Relaxed crystal structures

RaTi2As2O (P4/mmm), relaxed in r2SCAN:
{"group": "P4/mmm", "cell": {"a": 4.063, "c": 7.556}, "sites": [["Ra", "1a", 0, 0, 0], ["Ti", "2e", 0, 0.5, 0.5], ["As", "2h", 0.5, 0.5, 0.2652], ["O", "1b", 0, 0, 0.5]]}

ScVAs (I4/mmm), relaxed in r2SCAN:
{"group": "I4/mmm", "cell": {"a": 3.732, "c": 14.213}, "sites": [["V", "4c", 0, 0.5, 0], ["Sc", "4e", 0, 0, 0.3266], ["As", "4e", 0, 0, 0.1293]]}

Li2VCoAs2 (P-4m2), relaxed in r2SCAN:
{"group": "P-4m2", "cell": {"a": 3.807, "c": 6.491}, "sites": [["V", "1a", 0, 0, 0], ["Co", "1b", 0.5, 0.5, 0], ["As", "2g", 0, 0.5, 0.2392], ["Li", "2g", 0, 0.5, 0.6506]]}

K2VCoAs2 (P-4m2), relaxed in r2SCAN:
{"group": "P-4m2", "cell": {"a": 3.933, "c": 11.253}, "sites": [["V", "1a", 0, 0, 0], ["Co", "1b", 0.5, 0.5, 0], ["As", "2g", 0, 0.5, 0.1304], ["K", "2g", 0, 0.5, 0.7154]]}

Li5Co3As4 (P-42m), relaxed in r2SCAN:
{"group": "P-42m", "cell": {"a": 5.395, "c": 6.161}, "sites": [["Li", "1a", 0, 0, 0], ["Co", "1d", 0.5, 0.5, 0], ["Co", "2e", 0.5, 0, 0], ["As", "4n", 0.2609, 0.2609, 0.2281], ["Li", "4n", 0.2578, 0.2578, 0.661]]}

Li2VCoAs2 (P-4m2), relaxed in PBE:
{"group": "P-4m2", "cell": {"a": 3.764, "c": 6.473}, "sites": [["V", "1a", 0, 0, 0], ["Co", "1b", 0.5, 0.5, 0], ["As", "2g", 0, 0.5, 0.2415], ["Li", "2g", 0, 0.5, 0.6575]]}

Li2VRhAs2 (P-4m2), relaxed in r2SCAN:
{"group": "P-4m2", "cell": {"a": 3.9, "c": 6.447}, "sites": [["V", "1a", 0, 0, 0], ["Rh", "1b", 0.5, 0.5, 0], ["As", "2g", 0, 0.5, 0.2419], ["Li", "2g", 0, 0.5, 0.656]]}

Li2MoFeAs2 (P-4m2), relaxed in r2SCAN:
{"group": "P-4m2", "cell": {"a": 3.778, "c": 6.679}, "sites": [["Mo", "1a", 0, 0, 0], ["Fe", "1b", 0.5, 0.5, 0], ["As", "2g", 0, 0.5, 0.2521], ["Li", "2g", 0, 0.5, 0.6504]]}

Li2NbCoAs2 (P-4m2), relaxed in r2SCAN:
{"group": "P-4m2", "cell": {"a": 3.838, "c": 6.689}, "sites": [["Nb", "1a", 0, 0, 0], ["Co", "1b", 0.5, 0.5, 0], ["As", "2g", 0, 0.5, 0.251], ["Li", "2g", 0, 0.5, 0.6511]]}
